Relaxed structures from a DFT study of Mo(CO)4 adsorbed on Mo/N-terminated β-Mo2N(001)

They can include metastable forms and reference structures, such as a clean host or a free molecule. Learned potentials proposed many of the starting structures, and made any amorphous part.

A slab (C4Mo73N36O4), relaxed in rev-vdW-DF2 with the first 72 atoms held:
117
Lattice="12.0037 0 0 -3.0009 9.0027 0 0 0 27.5" pbc="T T F"
Mo 1.511 1.5 6
Mo 7.512 1.5 6
Mo -1.49 4.501 6
Mo 4.511 4.501 6
Mo 1.51 7.502 6
Mo 7.512 7.502 6
N 0.01 0 6.094
N 6.012 0 6.094
N 3.011 3.001 6.094
N 9.013 3.001 6.094
N 0.01 6.002 6.094
N 6.012 6.002 6.094
Mo 4.511 1.5 6.189
Mo 10.513 1.5 6.189
Mo 1.511 4.501 6.189
Mo 7.512 4.501 6.189
Mo -1.49 7.502 6.189
Mo 4.511 7.502 6.189
Mo 3.011 0 7.997
Mo 9.013 0 7.997
Mo 0.01 3.001 7.997
Mo 6.012 3.001 7.997
Mo 3.011 6.002 7.997
Mo 9.013 6.002 7.997
N 1.511 1.5 8.091
N 7.512 1.5 8.091
N -1.49 4.501 8.091
N 4.511 4.501 8.091
N 1.51 7.502 8.091
N 7.512 7.502 8.091
Mo 0.01 0 8.185
Mo 6.012 0 8.185
Mo 3.011 3.001 8.185
Mo 9.013 3.001 8.185
Mo 0.01 6.002 8.185
Mo 6.012 6.002 8.185
Mo 4.511 1.5 9.993
Mo 10.513 1.5 9.993
Mo 1.511 4.501 9.993
Mo 7.512 4.501 9.993
Mo -1.49 7.502 9.993
Mo 4.511 7.502 9.993
N 3.011 0 10.088
N 9.013 0 10.088
N 0.01 3.001 10.088
N 6.012 3.001 10.088
N 3.011 6.002 10.088
N 9.013 6.002 10.088
Mo 1.511 1.5 10.182
Mo 7.512 1.5 10.182
Mo -1.49 4.501 10.182
Mo 4.511 4.501 10.182
Mo 1.51 7.502 10.182
Mo 7.512 7.502 10.182
Mo 0.01 0 11.99
Mo 6.012 0 11.99
Mo 3.011 3.001 11.99
Mo 9.013 3.001 11.99
Mo 0.01 6.002 11.99
Mo 6.012 6.002 11.99
N 4.511 1.5 12.084
N 10.513 1.5 12.084
N 1.511 4.501 12.084
N 7.512 4.501 12.084
N -1.49 7.502 12.084
N 4.511 7.502 12.084
Mo 3.011 0 12.178
Mo 9.013 0 12.178
Mo 0.01 3.001 12.178
Mo 6.012 3.001 12.178
Mo 3.011 6.002 12.178
Mo 9.013 6.002 12.178
Mo 4.501 4.519 13.984
N 6.009 6.021 14.046
N 3.018 8.989 14.038
N 0.002 0.021 14.072
Mo 7.574 1.457 14.131
N 3.024 2.994 14.064
N 9.023 3.001 14.058
N -0.01 6.013 14.075
Mo 4.459 1.427 14.219
Mo 1.517 1.515 14.178
Mo -1.492 4.51 14.183
Mo 1.505 4.481 14.18
Mo 7.565 4.575 14.216
Mo 1.473 7.529 14.164
Mo 7.485 7.503 14.191
Mo 4.554 7.592 14.248
Mo 10.473 1.486 14.276
Mo -1.463 7.538 14.251
Mo 6.036 3.064 15.904
Mo 9.004 0.016 16.007
Mo 2.956 5.958 16.008
Mo -0.018 8.971 15.994
Mo 5.932 0.095 16.082
Mo 2.833 2.981 16.087
Mo 0.122 3.096 16.101
Mo 8.891 3.09 16.089
N 4.458 4.538 16.052
Mo 0.155 5.859 16.09
Mo 8.959 5.93 16.076
Mo 6.134 6.008 16.096
Mo 8.999 8.965 16.056
N 7.519 1.48 16.273
N -1.483 4.496 16.294
N 1.49 7.544 16.297
N 1.459 1.409 16.365
N 7.515 7.548 16.396
C 1.75 4.573 17.11
C 6.801 4.528 17.465
O 8.132 4.436 17.655
O 5.133 0.835 18.023
C 4.924 2.056 18.022
Mo 4.876 3.95 18.099
O 2.53 5.096 18.06
C 5.406 3.667 20.021
O 5.763 3.444 21.098

A slab (C4Mo73N36O4), relaxed in rev-vdW-DF2 with the first 72 atoms held:
117
Lattice="12.0037 0 0 -3.0009 9.0027 0 0 0 27.5" pbc="T T F"
Mo 1.511 1.5 6
Mo 7.512 1.5 6
Mo -1.49 4.501 6
Mo 4.511 4.501 6
Mo 1.51 7.502 6
Mo 7.512 7.502 6
N 0.01 0 6.094
N 6.012 0 6.094
N 3.011 3.001 6.094
N 9.013 3.001 6.094
N 0.01 6.002 6.094
N 6.012 6.002 6.094
Mo 4.511 1.5 6.189
Mo 10.513 1.5 6.189
Mo 1.511 4.501 6.189
Mo 7.512 4.501 6.189
Mo -1.49 7.502 6.189
Mo 4.511 7.502 6.189
Mo 3.011 0 7.997
Mo 9.013 0 7.997
Mo 0.01 3.001 7.997
Mo 6.012 3.001 7.997
Mo 3.011 6.002 7.997
Mo 9.013 6.002 7.997
N 1.511 1.5 8.091
N 7.512 1.5 8.091
N -1.49 4.501 8.091
N 4.511 4.501 8.091
N 1.51 7.502 8.091
N 7.512 7.502 8.091
Mo 0.01 0 8.185
Mo 6.012 0 8.185
Mo 3.011 3.001 8.185
Mo 9.013 3.001 8.185
Mo 0.01 6.002 8.185
Mo 6.012 6.002 8.185
Mo 4.511 1.5 9.993
Mo 10.513 1.5 9.993
Mo 1.511 4.501 9.993
Mo 7.512 4.501 9.993
Mo -1.49 7.502 9.993
Mo 4.511 7.502 9.993
N 3.011 0 10.088
N 9.013 0 10.088
N 0.01 3.001 10.088
N 6.012 3.001 10.088
N 3.011 6.002 10.088
N 9.013 6.002 10.088
Mo 1.511 1.5 10.182
Mo 7.512 1.5 10.182
Mo -1.49 4.501 10.182
Mo 4.511 4.501 10.182
Mo 1.51 7.502 10.182
Mo 7.512 7.502 10.182
Mo 0.01 0 11.99
Mo 6.012 0 11.99
Mo 3.011 3.001 11.99
Mo 9.013 3.001 11.99
Mo 0.01 6.002 11.99
Mo 6.012 6.002 11.99
N 4.511 1.5 12.084
N 10.513 1.5 12.084
N 1.511 4.501 12.084
N 7.512 4.501 12.084
N -1.49 7.502 12.084
N 4.511 7.502 12.084
Mo 3.011 0 12.178
Mo 9.013 0 12.178
Mo 0.01 3.001 12.178
Mo 6.012 3.001 12.178
Mo 3.011 6.002 12.178
Mo 9.013 6.002 12.178
N 3.009 3.002 14.038
N 9.035 2.99 14.043
N 6.009 0.005 14.056
Mo 7.526 1.485 14.06
Mo 4.466 4.553 14.089
N 0.018 5.99 14.078
N 6.005 6.007 14.053
N -2.967 8.977 14.058
Mo 4.439 1.416 14.244
Mo 1.542 1.501 14.17
Mo 7.581 4.545 14.2
Mo 10.501 4.481 14.199
Mo 1.508 7.515 14.177
Mo 7.518 7.472 14.162
Mo 10.529 1.47 14.252
Mo 1.528 4.484 14.284
Mo -1.447 7.52 14.265
Mo 4.514 7.508 14.255
Mo 6.029 3.083 15.892
Mo -0.005 0.02 16.044
Mo 9.046 0.027 15.972
Mo 0.002 2.973 15.999
Mo 3.01 5.999 15.981
Mo -0.01 8.955 15.986
Mo 3.052 2.91 16.094
Mo 8.989 3.075 16.106
Mo 8.944 5.934 16.059
Mo 0.022 5.956 16.067
Mo 6.133 5.96 16.082
Mo 2.971 8.932 16.09
N 7.51 1.425 16.159
N 4.469 4.55 16.209
N 1.507 1.476 16.325
N 7.538 7.549 16.304
N -1.444 4.487 16.372
N 1.464 7.469 16.374
C 7.496 3.871 17.343
O 7.473 5.192 17.618
Mo 6.828 1.865 18.164
C 4.951 2.176 18.158
O 3.751 2.395 18.164
C 3.618 8.989 18.908
O 3.412 7.978 19.45
C 6.965 2.506 20.083
O 7.026 2.902 21.164

A slab (C4Mo73N36O4), relaxed in rev-vdW-DF2 with the first 72 atoms held:
117
Lattice="12.0037 0 0 -3.0009 9.0027 0 0 0 27.5" pbc="T T F"
Mo 1.511 1.5 6
Mo 7.512 1.5 6
Mo -1.49 4.501 6
Mo 4.511 4.501 6
Mo 1.51 7.502 6
Mo 7.512 7.502 6
N 0.01 0 6.094
N 6.012 0 6.094
N 3.011 3.001 6.094
N 9.013 3.001 6.094
N 0.01 6.002 6.094
N 6.012 6.002 6.094
Mo 4.511 1.5 6.189
Mo 10.513 1.5 6.189
Mo 1.511 4.501 6.189
Mo 7.512 4.501 6.189
Mo -1.49 7.502 6.189
Mo 4.511 7.502 6.189
Mo 3.011 0 7.997
Mo 9.013 0 7.997
Mo 0.01 3.001 7.997
Mo 6.012 3.001 7.997
Mo 3.011 6.002 7.997
Mo 9.013 6.002 7.997
N 1.511 1.5 8.091
N 7.512 1.5 8.091
N -1.49 4.501 8.091
N 4.511 4.501 8.091
N 1.51 7.502 8.091
N 7.512 7.502 8.091
Mo 0.01 0 8.185
Mo 6.012 0 8.185
Mo 3.011 3.001 8.185
Mo 9.013 3.001 8.185
Mo 0.01 6.002 8.185
Mo 6.012 6.002 8.185
Mo 4.511 1.5 9.993
Mo 10.513 1.5 9.993
Mo 1.511 4.501 9.993
Mo 7.512 4.501 9.993
Mo -1.49 7.502 9.993
Mo 4.511 7.502 9.993
N 3.011 0 10.088
N 9.013 0 10.088
N 0.01 3.001 10.088
N 6.012 3.001 10.088
N 3.011 6.002 10.088
N 9.013 6.002 10.088
Mo 1.511 1.5 10.182
Mo 7.512 1.5 10.182
Mo -1.49 4.501 10.182
Mo 4.511 4.501 10.182
Mo 1.51 7.502 10.182
Mo 7.512 7.502 10.182
Mo 0.01 0 11.99
Mo 6.012 0 11.99
Mo 3.011 3.001 11.99
Mo 9.013 3.001 11.99
Mo 0.01 6.002 11.99
Mo 6.012 6.002 11.99
N 4.511 1.5 12.084
N 10.513 1.5 12.084
N 1.511 4.501 12.084
N 7.512 4.501 12.084
N -1.49 7.502 12.084
N 4.511 7.502 12.084
Mo 3.011 0 12.178
Mo 9.013 0 12.178
Mo 0.01 3.001 12.178
Mo 6.012 3.001 12.178
Mo 3.011 6.002 12.178
Mo 9.013 6.002 12.178
N 9.03 2.982 14.03
N -2.978 8.988 14.03
N 6.002 0.018 14.067
N 3.021 3.001 14.063
Mo -1.485 4.494 14.126
N 0.018 5.992 14.055
N 5.996 6.015 14.073
Mo 7.464 7.548 14.076
Mo 1.507 1.476 14.162
Mo 4.466 1.454 14.25
Mo 7.512 1.54 14.185
Mo 7.489 4.439 14.177
Mo 4.527 4.513 14.184
Mo 1.48 7.504 14.168
Mo 4.521 7.51 14.247
Mo -1.403 7.561 14.249
Mo 10.529 1.47 14.27
Mo 1.512 4.495 14.269
Mo 8.937 5.994 15.927
Mo 3.054 0.032 15.987
Mo 0.02 2.99 15.986
Mo 3.031 6.031 15.988
Mo 6.009 8.998 15.977
Mo 3.008 3.003 16.053
Mo 8.914 3.016 16.106
Mo 6.077 3.08 16.075
Mo 6.119 5.842 16.093
Mo 0.075 5.987 16.112
Mo -2.919 8.952 16.084
Mo 3.049 8.974 16.055
N -1.466 4.481 16.247
N 7.462 7.554 16.182
N 1.531 1.49 16.317
N 4.458 4.501 16.339
N 1.533 7.526 16.336
N 7.482 1.463 16.355
C 7.629 4.491 17.011
O 8.352 4.037 18.064
C -2.349 7.056 18.106
O -2.532 8.268 18.159
Mo -1.751 5.267 18.262
C 0.025 6.036 18.744
O 0.974 6.487 19.263
C 9.931 5.39 20.259
O 9.745 5.535 21.388

A slab (C4Mo73N36O4), relaxed in rev-vdW-DF2 with the first 72 atoms held:
117
Lattice="12.0037 0 0 -3.0009 9.0027 0 0 0 27.5" pbc="T T F"
Mo 1.511 1.5 6
Mo 7.512 1.5 6
Mo -1.49 4.501 6
Mo 4.511 4.501 6
Mo 1.51 7.502 6
Mo 7.512 7.502 6
N 0.01 0 6.094
N 6.012 0 6.094
N 3.011 3.001 6.094
N 9.013 3.001 6.094
N 0.01 6.002 6.094
N 6.012 6.002 6.094
Mo 4.511 1.5 6.189
Mo 10.513 1.5 6.189
Mo 1.511 4.501 6.189
Mo 7.512 4.501 6.189
Mo -1.49 7.502 6.189
Mo 4.511 7.502 6.189
Mo 3.011 0 7.997
Mo 9.013 0 7.997
Mo 0.01 3.001 7.997
Mo 6.012 3.001 7.997
Mo 3.011 6.002 7.997
Mo 9.013 6.002 7.997
N 1.511 1.5 8.091
N 7.512 1.5 8.091
N -1.49 4.501 8.091
N 4.511 4.501 8.091
N 1.51 7.502 8.091
N 7.512 7.502 8.091
Mo 0.01 0 8.185
Mo 6.012 0 8.185
Mo 3.011 3.001 8.185
Mo 9.013 3.001 8.185
Mo 0.01 6.002 8.185
Mo 6.012 6.002 8.185
Mo 4.511 1.5 9.993
Mo 10.513 1.5 9.993
Mo 1.511 4.501 9.993
Mo 7.512 4.501 9.993
Mo -1.49 7.502 9.993
Mo 4.511 7.502 9.993
N 3.011 0 10.088
N 9.013 0 10.088
N 0.01 3.001 10.088
N 6.012 3.001 10.088
N 3.011 6.002 10.088
N 9.013 6.002 10.088
Mo 1.511 1.5 10.182
Mo 7.512 1.5 10.182
Mo -1.49 4.501 10.182
Mo 4.511 4.501 10.182
Mo 1.51 7.502 10.182
Mo 7.512 7.502 10.182
Mo 0.01 0 11.99
Mo 6.012 0 11.99
Mo 3.011 3.001 11.99
Mo 9.013 3.001 11.99
Mo 0.01 6.002 11.99
Mo 6.012 6.002 11.99
N 4.511 1.5 12.084
N 10.513 1.5 12.084
N 1.511 4.501 12.084
N 7.512 4.501 12.084
N -1.49 7.502 12.084
N 4.511 7.502 12.084
Mo 3.011 0 12.178
Mo 9.013 0 12.178
Mo 0.01 3.001 12.178
Mo 6.012 3.001 12.178
Mo 3.011 6.002 12.178
Mo 9.013 6.002 12.178
Mo 4.545 4.479 13.928
N 3.025 2.995 14.046
N 0.001 0.014 14.077
N 9.015 2.996 14.063
N -0.008 6.009 14.07
N 6.023 5.997 14.064
Mo 1.454 7.537 14.148
N 3.024 8.989 14.054
Mo 1.505 1.523 14.183
Mo 7.543 1.471 14.157
Mo 1.465 4.443 14.208
Mo -1.49 4.504 14.189
Mo 7.488 7.499 14.188
Mo 4.6 7.569 14.246
Mo 4.514 1.476 14.259
Mo 10.48 1.476 14.271
Mo 7.522 4.519 14.277
Mo -1.49 7.5 14.265
Mo 2.967 5.961 15.905
Mo 6.02 0 16.043
Mo 9.026 0.017 16.011
Mo 5.997 3.007 15.993
N 4.548 4.497 15.957
Mo 9.015 6.022 16.001
Mo 0.017 8.976 15.994
Mo 2.899 2.951 16.079
Mo 8.973 3.01 16.056
Mo 0.067 3.093 16.062
Mo 0.115 5.901 16.105
Mo 6.028 6.066 16.111
Mo -2.976 9.001 16.066
N 7.523 1.475 16.337
N 10.452 4.512 16.323
N 1.506 7.533 16.306
N 1.476 1.449 16.378
N 7.533 7.541 16.38
C 2.273 4.579 17.37
O 0.948 4.589 17.646
Mo 4.41 4.511 18.077
C 5.267 2.812 18.628
C 5.954 5.585 18.774
O 5.7 1.814 19.068
O 6.81 6.131 19.355
C 3.771 4.606 19.992
O 3.393 4.657 21.079

A slab (C4Mo73N36O4), relaxed in rev-vdW-DF2 with the first 72 atoms held:
117
Lattice="12.0037 0 0 -3.0009 9.0027 0 0 0 27.5" pbc="T T F"
Mo 1.511 1.5 6
Mo 7.512 1.5 6
Mo -1.49 4.501 6
Mo 4.511 4.501 6
Mo 1.51 7.502 6
Mo 7.512 7.502 6
N 0.01 0 6.094
N 6.012 0 6.094
N 3.011 3.001 6.094
N 9.013 3.001 6.094
N 0.01 6.002 6.094
N 6.012 6.002 6.094
Mo 4.511 1.5 6.189
Mo 10.513 1.5 6.189
Mo 1.511 4.501 6.189
Mo 7.512 4.501 6.189
Mo -1.49 7.502 6.189
Mo 4.511 7.502 6.189
Mo 3.011 0 7.997
Mo 9.013 0 7.997
Mo 0.01 3.001 7.997
Mo 6.012 3.001 7.997
Mo 3.011 6.002 7.997
Mo 9.013 6.002 7.997
N 1.511 1.5 8.091
N 7.512 1.5 8.091
N -1.49 4.501 8.091
N 4.511 4.501 8.091
N 1.51 7.502 8.091
N 7.512 7.502 8.091
Mo 0.01 0 8.185
Mo 6.012 0 8.185
Mo 3.011 3.001 8.185
Mo 9.013 3.001 8.185
Mo 0.01 6.002 8.185
Mo 6.012 6.002 8.185
Mo 4.511 1.5 9.993
Mo 10.513 1.5 9.993
Mo 1.511 4.501 9.993
Mo 7.512 4.501 9.993
Mo -1.49 7.502 9.993
Mo 4.511 7.502 9.993
N 3.011 0 10.088
N 9.013 0 10.088
N 0.01 3.001 10.088
N 6.012 3.001 10.088
N 3.011 6.002 10.088
N 9.013 6.002 10.088
Mo 1.511 1.5 10.182
Mo 7.512 1.5 10.182
Mo -1.49 4.501 10.182
Mo 4.511 4.501 10.182
Mo 1.51 7.502 10.182
Mo 7.512 7.502 10.182
Mo 0.01 0 11.99
Mo 6.012 0 11.99
Mo 3.011 3.001 11.99
Mo 9.013 3.001 11.99
Mo 0.01 6.002 11.99
Mo 6.012 6.002 11.99
N 4.511 1.5 12.084
N 10.513 1.5 12.084
N 1.511 4.501 12.084
N 7.512 4.501 12.084
N -1.49 7.502 12.084
N 4.511 7.502 12.084
Mo 3.011 0 12.178
Mo 9.013 0 12.178
Mo 0.01 3.001 12.178
Mo 6.012 3.001 12.178
Mo 3.011 6.002 12.178
Mo 9.013 6.002 12.178
Mo 1.49 1.498 13.895
N 3.008 2.995 14.046
N 9.005 3.003 14.091
N 0.001 5.998 14.062
N 6.019 6.005 14.072
N -2.988 8.983 14.052
N 3.032 8.983 14.059
Mo 10.437 1.391 14.173
Mo 4.546 1.524 14.215
Mo 7.524 1.494 14.186
Mo 4.504 4.514 14.172
Mo 10.445 4.549 14.176
Mo 1.59 4.573 14.196
Mo -1.559 7.397 14.213
Mo 1.566 7.465 14.163
Mo 7.522 7.516 14.206
Mo 7.554 4.521 14.268
Mo 4.497 7.5 14.266
N 1.433 1.42 15.924
Mo 3.035 0.106 15.988
Mo 5.924 2.91 16.049
Mo 0.035 3 16.016
Mo 9.03 6.011 16.02
Mo 5.868 0.121 16.099
Mo 9.082 0.074 16.078
Mo 9.221 2.855 16.121
Mo 3.064 3.059 16.09
Mo 0.108 5.913 16.083
Mo 2.93 5.945 16.053
Mo 5.983 5.982 16.055
Mo 8.85 8.987 16.099
N 7.528 1.499 16.293
N -1.514 4.565 16.324
N 1.5 7.518 16.286
N 4.532 4.523 16.366
N 7.448 7.413 16.402
C 10.729 1.528 17.083
C 1.457 3.834 17.414
C 3.717 1.479 17.475
O 5.06 1.479 17.666
O 1.477 5.154 17.663
O 11.497 1.124 18.105
Mo 1.701 1.886 18.071
C 2.132 2.496 19.919
O 2.436 2.916 20.956
